Relaxed crystal structures

Ca8La8CdCo7Nb8O48 (P1), relaxed in r2SCAN+U:
{"group": "P1", "cell": {"a": 11.226, "b": 11.095, "c": 11.216, "alpha": 60.49, "beta": 118.82, "gamma": 119.49}, "sites": [["Ca", "1a", 0.5979, 0.9992, 0.5986], ["Ca", "1a", 0.5978, 0.5062, 0.604], ["Ca", "1a", 0.1464, 0.9981, 0.6578], ["Ca", "1a", 0.6537, 0.5011, 0.1606], ["Ca", "1a", 0.0994, 0.9967, 0.1065], ["Ca", "1a", 0.0958, 0.499, 0.1053], ["Ca", "1a", 0.652, 0.9958, 0.1632], ["Ca", "1a", 0.1522, 0.5013, 0.6554], ["La", "1a", 0.3967, 0.2367, 0.9129], ["La", "1a", 0.8972, 0.7367, 0.406], ["La", "1a", 0.8563, 0.2393, 0.8619], ["La", "1a", 0.8485, 0.7342, 0.8619], ["La", "1a", 0.895, 0.2376, 0.4057], ["La", "1a", 0.3976, 0.7287, 0.909], ["La", "1a", 0.3475, 0.2381, 0.3552], ["La", "1a", 0.3493, 0.735, 0.3583], ["Cd", "1a", 0.5006, 0.1166, 0.7586], ["Co", "1a", 0.4992, 0.6166, 0.7577], ["Co", "1a", 0.4988, 0.1163, 0.2579], ["Co", "1a", 0.9982, 0.6171, 0.7564], ["Co", "1a", 0.9993, 0.1164, 0.2582], ["Co", "1a", 0.9997, 0.6165, 0.2582], ["Co", "1a", 0.9984, 0.1159, 0.757], ["Co", "1a", 0.4988, 0.6162, 0.2575], ["Nb", "1a", 0.7482, 0.3683, 0.507], ["Nb", "1a", 0.7475, 0.8661, 0.5076], ["Nb", "1a", 0.751, 0.3657, 0.0133], ["Nb", "1a", 0.2483, 0.8656, 0.5071], ["Nb", "1a", 0.2442, 0.3658, 0.0052], ["Nb", "1a", 0.2442, 0.8631, 0.0064], ["Nb", "1a", 0.2476, 0.3662, 0.5096], ["Nb", "1a", 0.7522, 0.8664, 0.0106], ["O", "1a", 0.1713, 0.031, 0.8836], ["O", "1a", 0.6706, 0.5341, 0.3796], ["O", "1a", 0.871, 0.0322, 0.0862], ["O", "1a", 0.872, 0.5321, 0.0884], ["O", "1a", 0.3226, 0.1993, 0.1261], ["O", "1a", 0.8236, 0.6997, 0.6273], ["O", "1a", 0.6344, 0.1942, 0.9489], ["O", "1a", 0.6307, 0.6967, 0.9356], ["O", "1a", 0.357, 0.243, 0.6807], ["O", "1a", 0.8678, 0.7423, 0.1763], ["O", "1a", 0.0825, 0.2415, 0.889], ["O", "1a", 0.076, 0.737, 0.893], ["O", "1a", 0.6551, 0.3118, 0.6451], ["O", "1a", 0.6407, 0.7906, 0.6425], ["O", "1a", 0.6163, 0.2942, 0.1202], ["O", "1a", 0.1143, 0.7955, 0.6127], ["O", "1a", 0.3531, 0.4472, 0.8696], ["O", "1a", 0.8544, 0.9454, 0.3711], ["O", "1a", 0.8858, 0.4436, 0.9042], ["O", "1a", 0.8922, 0.942, 0.9075], ["O", "1a", 0.6313, 0.485, 0.8415], ["O", "1a", 0.1297, 0.9871, 0.3358], ["O", "1a", 0.9222, 0.4941, 0.6204], ["O", "1a", 0.916, 0.9887, 0.6244], ["O", "1a", 0.6689, 0.031, 0.3863], ["O", "1a", 0.1673, 0.5302, 0.8838], ["O", "1a", 0.3702, 0.036, 0.5726], ["O", "1a", 0.3702, 0.5334, 0.5857], ["O", "1a", 0.8221, 0.2001, 0.6287], ["O", "1a", 0.322, 0.6961, 0.1304], ["O", "1a", 0.1307, 0.1989, 0.4341], ["O", "1a", 0.1291, 0.6986, 0.432], ["O", "1a", 0.8726, 0.2466, 0.179], ["O", "1a", 0.3668, 0.7444, 0.6739], ["O", "1a", 0.5813, 0.2416, 0.3938], ["O", "1a", 0.5827, 0.7435, 0.3891], ["O", "1a", 0.1381, 0.2928, 0.1392], ["O", "1a", 0.1408, 0.7919, 0.1427], ["O", "1a", 0.1083, 0.2952, 0.6107], ["O", "1a", 0.6135, 0.7945, 0.1126], ["O", "1a", 0.8543, 0.4453, 0.37], ["O", "1a", 0.3408, 0.927, 0.8673], ["O", "1a", 0.3881, 0.4425, 0.4071], ["O", "1a", 0.3845, 0.9423, 0.3986], ["O", "1a", 0.1323, 0.489, 0.3385], ["O", "1a", 0.6414, 0.9858, 0.835], ["O", "1a", 0.4153, 0.4869, 0.1242], ["O", "1a", 0.4165, 0.988, 0.1208]]}

Ca8La8Co7MnNb8O48 (P1), relaxed in r2SCAN+U:
{"group": "P1", "cell": {"a": 11.2, "b": 11.08, "c": 11.193, "alpha": 60.46, "beta": 118.89, "gamma": 119.54}, "sites": [["Ca", "1a", 0.5979, 0.9992, 0.5986], ["Ca", "1a", 0.5976, 0.5029, 0.6004], ["Ca", "1a", 0.1476, 0.9984, 0.6545], ["Ca", "1a", 0.6522, 0.5006, 0.1554], ["Ca", "1a", 0.0977, 0.9979, 0.102], ["Ca", "1a", 0.0961, 0.4998, 0.1012], ["Ca", "1a", 0.6514, 0.9988, 0.1562], ["Ca", "1a", 0.1511, 0.5005, 0.653], ["La", "1a", 0.3951, 0.2375, 0.9046], ["La", "1a", 0.8962, 0.7363, 0.4022], ["La", "1a", 0.8535, 0.2385, 0.8573], ["La", "1a", 0.8491, 0.7355, 0.8575], ["La", "1a", 0.8952, 0.2376, 0.402], ["La", "1a", 0.3959, 0.7324, 0.9041], ["La", "1a", 0.3484, 0.2369, 0.3544], ["La", "1a", 0.3488, 0.7356, 0.3556], ["Mn", "1a", 0.499, 0.1167, 0.754], ["Co", "1a", 0.499, 0.617, 0.754], ["Co", "1a", 0.4979, 0.1166, 0.2533], ["Co", "1a", 0.9976, 0.6171, 0.7527], ["Co", "1a", 0.9988, 0.1166, 0.2545], ["Co", "1a", 0.999, 0.6168, 0.2542], ["Co", "1a", 0.9977, 0.1163, 0.7529], ["Co", "1a", 0.498, 0.6166, 0.2534], ["Nb", "1a", 0.746, 0.3668, 0.5032], ["Nb", "1a", 0.7462, 0.8663, 0.5029], ["Nb", "1a", 0.749, 0.3657, 0.0071], ["Nb", "1a", 0.2491, 0.8664, 0.5054], ["Nb", "1a", 0.2447, 0.366, 0.0025], ["Nb", "1a", 0.2456, 0.8655, 0.0024], ["Nb", "1a", 0.2486, 0.366, 0.5063], ["Nb", "1a", 0.7499, 0.8669, 0.0061], ["O", "1a", 0.1698, 0.0319, 0.8791], ["O", "1a", 0.6693, 0.533, 0.3785], ["O", "1a", 0.8715, 0.0327, 0.0826], ["O", "1a", 0.8716, 0.5319, 0.0838], ["O", "1a", 0.3217, 0.1988, 0.1231], ["O", "1a", 0.8225, 0.6993, 0.6235], ["O", "1a", 0.63, 0.1967, 0.9357], ["O", "1a", 0.6288, 0.6982, 0.9307], ["O", "1a", 0.3632, 0.2425, 0.6741], ["O", "1a", 0.867, 0.7429, 0.1717], ["O", "1a", 0.0814, 0.2419, 0.8854], ["O", "1a", 0.0784, 0.7408, 0.8864], ["O", "1a", 0.6456, 0.3007, 0.64], ["O", "1a", 0.6406, 0.7926, 0.6387], ["O", "1a", 0.6139, 0.2942, 0.1131], ["O", "1a", 0.1141, 0.7948, 0.6107], ["O", "1a", 0.3528, 0.4464, 0.8658], ["O", "1a", 0.8533, 0.9446, 0.3664], ["O", "1a", 0.8855, 0.4444, 0.8994], ["O", "1a", 0.8882, 0.9438, 0.9006], ["O", "1a", 0.6313, 0.4876, 0.8359], ["O", "1a", 0.1311, 0.9885, 0.3338], ["O", "1a", 0.9189, 0.4909, 0.6189], ["O", "1a", 0.9162, 0.9892, 0.6199], ["O", "1a", 0.6689, 0.0319, 0.3808], ["O", "1a", 0.1675, 0.531, 0.88], ["O", "1a", 0.3719, 0.0346, 0.5772], ["O", "1a", 0.3712, 0.5325, 0.5828], ["O", "1a", 0.8218, 0.1993, 0.6243], ["O", "1a", 0.3217, 0.6976, 0.1245], ["O", "1a", 0.1291, 0.1985, 0.4305], ["O", "1a", 0.1286, 0.699, 0.4291], ["O", "1a", 0.8683, 0.2438, 0.1731], ["O", "1a", 0.3666, 0.7435, 0.6711], ["O", "1a", 0.5805, 0.242, 0.3874], ["O", "1a", 0.5807, 0.7428, 0.3856], ["O", "1a", 0.1388, 0.2937, 0.137], ["O", "1a", 0.1403, 0.793, 0.1381], ["O", "1a", 0.1115, 0.2943, 0.61], ["O", "1a", 0.6135, 0.7942, 0.1108], ["O", "1a", 0.8533, 0.4453, 0.3662], ["O", "1a", 0.349, 0.9379, 0.8648], ["O", "1a", 0.3866, 0.4438, 0.4006], ["O", "1a", 0.3855, 0.9437, 0.3974], ["O", "1a", 0.1318, 0.4888, 0.3351], ["O", "1a", 0.6351, 0.9885, 0.8335], ["O", "1a", 0.4161, 0.488, 0.1203], ["O", "1a", 0.4166, 0.9889, 0.1185]]}

Ca8La8NiCo7Nb8O48 (P1), relaxed in r2SCAN+U:
{"group": "P1", "cell": {"a": 11.174, "b": 11.066, "c": 11.175, "alpha": 60.44, "beta": 118.94, "gamma": 119.56}, "sites": [["Ca", "1a", 0.5979, 0.9992, 0.5986], ["Ca", "1a", 0.5978, 0.4985, 0.5974], ["Ca", "1a", 0.1519, 0.9993, 0.6511], ["Ca", "1a", 0.6511, 0.4992, 0.1504], ["Ca", "1a", 0.0977, 0.9999, 0.0971], ["Ca", "1a", 0.0982, 0.4994, 0.0973], ["Ca", "1a", 0.6509, 0.9998, 0.1494], ["Ca", "1a", 0.1514, 0.4992, 0.6515], ["La", "1a", 0.3958, 0.2362, 0.8974], ["La", "1a", 0.8957, 0.7359, 0.3987], ["La", "1a", 0.8493, 0.2359, 0.8524], ["La", "1a", 0.8502, 0.7363, 0.8524], ["La", "1a", 0.8959, 0.2358, 0.3987], ["La", "1a", 0.3958, 0.737, 0.8984], ["La", "1a", 0.3508, 0.2358, 0.3544], ["La", "1a", 0.3501, 0.7362, 0.3531], ["Ni", "1a", 0.4991, 0.1164, 0.7502], ["Co", "1a", 0.4995, 0.6163, 0.7507], ["Co", "1a", 0.498, 0.1164, 0.249], ["Co", "1a", 0.9982, 0.6163, 0.7493], ["Co", "1a", 0.9996, 0.1164, 0.2506], ["Co", "1a", 0.9994, 0.6164, 0.2505], ["Co", "1a", 0.9981, 0.1165, 0.7492], ["Co", "1a", 0.498, 0.6164, 0.2491], ["Nb", "1a", 0.7457, 0.3655, 0.499], ["Nb", "1a", 0.7459, 0.866, 0.4987], ["Nb", "1a", 0.7495, 0.3658, 0.0021], ["Nb", "1a", 0.2498, 0.866, 0.5029], ["Nb", "1a", 0.2466, 0.3658, -0.0003], ["Nb", "1a", 0.2466, 0.8665, -0.0009], ["Nb", "1a", 0.2498, 0.3659, 0.5026], ["Nb", "1a", 0.7494, 0.8659, 0.0026], ["O", "1a", 0.1691, 0.032, 0.8761], ["O", "1a", 0.6691, 0.5315, 0.3768], ["O", "1a", 0.8727, 0.0319, 0.0793], ["O", "1a", 0.8725, 0.5319, 0.079], ["O", "1a", 0.3223, 0.1981, 0.1202], ["O", "1a", 0.8221, 0.6982, 0.6199], ["O", "1a", 0.6284, 0.1988, 0.9246], ["O", "1a", 0.6285, 0.6987, 0.926], ["O", "1a", 0.3684, 0.2421, 0.667], ["O", "1a", 0.8667, 0.7422, 0.1678], ["O", "1a", 0.0805, 0.242, 0.8822], ["O", "1a", 0.0815, 0.7431, 0.8812], ["O", "1a", 0.6384, 0.2911, 0.6339], ["O", "1a", 0.6408, 0.794, 0.6346], ["O", "1a", 0.6136, 0.2935, 0.107], ["O", "1a", 0.1138, 0.7933, 0.6081], ["O", "1a", 0.3535, 0.4437, 0.8623], ["O", "1a", 0.8531, 0.9441, 0.3617], ["O", "1a", 0.8868, 0.4443, 0.8952], ["O", "1a", 0.8855, 0.9447, 0.8944], ["O", "1a", 0.6328, 0.4892, 0.8309], ["O", "1a", 0.1328, 0.9887, 0.3317], ["O", "1a", 0.9166, 0.4877, 0.6167], ["O", "1a", 0.9175, 0.9887, 0.6159], ["O", "1a", 0.6693, 0.032, 0.3757], ["O", "1a", 0.1696, 0.5319, 0.8763], ["O", "1a", 0.3727, 0.0312, 0.5812], ["O", "1a", 0.3729, 0.5315, 0.5797], ["O", "1a", 0.8223, 0.1981, 0.6198], ["O", "1a", 0.3224, 0.6987, 0.1195], ["O", "1a", 0.1285, 0.1981, 0.4266], ["O", "1a", 0.1288, 0.6982, 0.4267], ["O", "1a", 0.8665, 0.2418, 0.1677], ["O", "1a", 0.3666, 0.7415, 0.6683], ["O", "1a", 0.5807, 0.2422, 0.3812], ["O", "1a", 0.5803, 0.7418, 0.382], ["O", "1a", 0.1415, 0.2937, 0.1355], ["O", "1a", 0.1409, 0.7939, 0.1345], ["O", "1a", 0.115, 0.2934, 0.6087], ["O", "1a", 0.6143, 0.7932, 0.1085], ["O", "1a", 0.8532, 0.4441, 0.3621], ["O", "1a", 0.3557, 0.9467, 0.8627], ["O", "1a", 0.3862, 0.4447, 0.3945], ["O", "1a", 0.3869, 0.9444, 0.3961], ["O", "1a", 0.1325, 0.4885, 0.3314], ["O", "1a", 0.6308, 0.9889, 0.8321], ["O", "1a", 0.4179, 0.489, 0.1161], ["O", "1a", 0.4175, 0.9888, 0.1166]]}

Ca8La8Co7InNb8O48 (P1), relaxed in r2SCAN+U:
{"group": "P1", "cell": {"a": 11.217, "b": 11.092, "c": 11.207, "alpha": 60.53, "beta": 118.81, "gamma": 119.53}, "sites": [["Ca", "1a", 0.5979, 0.9992, 0.5986], ["Ca", "1a", 0.5967, 0.5072, 0.6004], ["Ca", "1a", 0.1418, 0.9972, 0.6566], ["Ca", "1a", 0.6543, 0.5039, 0.1568], ["Ca", "1a", 0.0957, 0.999, 0.1041], ["Ca", "1a", 0.0934, 0.5021, 0.1008], ["Ca", "1a", 0.6507, 1.0014, 0.1591], ["Ca", "1a", 0.1499, 0.4994, 0.6547], ["La", "1a", 0.3925, 0.2411, 0.9069], ["La", "1a", 0.8978, 0.7358, 0.4061], ["La", "1a", 0.858, 0.2426, 0.8592], ["La", "1a", 0.8482, 0.7384, 0.8595], ["La", "1a", 0.895, 0.2404, 0.403], ["La", "1a", 0.3947, 0.7301, 0.907], ["La", "1a", 0.3456, 0.237, 0.3539], ["La", "1a", 0.3424, 0.7347, 0.3557], ["In", "1a", 0.4988, 0.1182, 0.7562], ["Co", "1a", 0.4982, 0.619, 0.7548], ["Co", "1a", 0.4969, 0.1176, 0.255], ["Co", "1a", 0.9964, 0.6188, 0.7543], ["Co", "1a", 0.997, 0.117, 0.2564], ["Co", "1a", 0.9985, 0.618, 0.2562], ["Co", "1a", 0.9964, 0.1173, 0.7539], ["Co", "1a", 0.4971, 0.6184, 0.2556], ["Nb", "1a", 0.7457, 0.3683, 0.5029], ["Nb", "1a", 0.7447, 0.8672, 0.5036], ["Nb", "1a", 0.7483, 0.3698, 0.0088], ["Nb", "1a", 0.2478, 0.8648, 0.5071], ["Nb", "1a", 0.2436, 0.3678, 0.0048], ["Nb", "1a", 0.2432, 0.867, 0.0053], ["Nb", "1a", 0.2461, 0.3678, 0.5045], ["Nb", "1a", 0.7501, 0.8676, 0.0111], ["O", "1a", 0.1694, 0.0341, 0.8778], ["O", "1a", 0.669, 0.5351, 0.3812], ["O", "1a", 0.8702, 0.0365, 0.0829], ["O", "1a", 0.8658, 0.5317, 0.0822], ["O", "1a", 0.32, 0.2004, 0.1244], ["O", "1a", 0.8222, 0.7015, 0.624], ["O", "1a", 0.6261, 0.1949, 0.9376], ["O", "1a", 0.628, 0.7012, 0.9319], ["O", "1a", 0.3631, 0.2417, 0.6785], ["O", "1a", 0.8628, 0.7478, 0.1715], ["O", "1a", 0.0832, 0.2442, 0.8861], ["O", "1a", 0.0767, 0.7428, 0.8871], ["O", "1a", 0.6456, 0.3035, 0.6447], ["O", "1a", 0.6407, 0.7925, 0.6412], ["O", "1a", 0.6112, 0.2951, 0.1143], ["O", "1a", 0.1148, 0.7969, 0.6132], ["O", "1a", 0.352, 0.4511, 0.8675], ["O", "1a", 0.8516, 0.944, 0.3679], ["O", "1a", 0.8835, 0.4449, 0.9007], ["O", "1a", 0.8865, 0.9468, 0.9018], ["O", "1a", 0.6277, 0.4868, 0.8365], ["O", "1a", 0.1305, 0.989, 0.336], ["O", "1a", 0.9183, 0.4918, 0.6214], ["O", "1a", 0.9135, 0.9904, 0.621], ["O", "1a", 0.6687, 0.0338, 0.3827], ["O", "1a", 0.1648, 0.5308, 0.8832], ["O", "1a", 0.3739, 0.0391, 0.5778], ["O", "1a", 0.3684, 0.5326, 0.5841], ["O", "1a", 0.8209, 0.201, 0.6267], ["O", "1a", 0.3192, 0.6985, 0.1264], ["O", "1a", 0.1292, 0.197, 0.4333], ["O", "1a", 0.1322, 0.7005, 0.4357], ["O", "1a", 0.8649, 0.2443, 0.1744], ["O", "1a", 0.3698, 0.7484, 0.6738], ["O", "1a", 0.5783, 0.2416, 0.3914], ["O", "1a", 0.5775, 0.7441, 0.3874], ["O", "1a", 0.1359, 0.2946, 0.1371], ["O", "1a", 0.1402, 0.7992, 0.1357], ["O", "1a", 0.1108, 0.294, 0.6117], ["O", "1a", 0.6096, 0.7981, 0.1093], ["O", "1a", 0.849, 0.4438, 0.3695], ["O", "1a", 0.3476, 0.9374, 0.8637], ["O", "1a", 0.3877, 0.4426, 0.4045], ["O", "1a", 0.3846, 0.945, 0.3983], ["O", "1a", 0.1321, 0.4845, 0.3374], ["O", "1a", 0.6336, 0.9932, 0.8317], ["O", "1a", 0.4151, 0.4888, 0.1227], ["O", "1a", 0.4157, 0.9921, 0.1174]]}
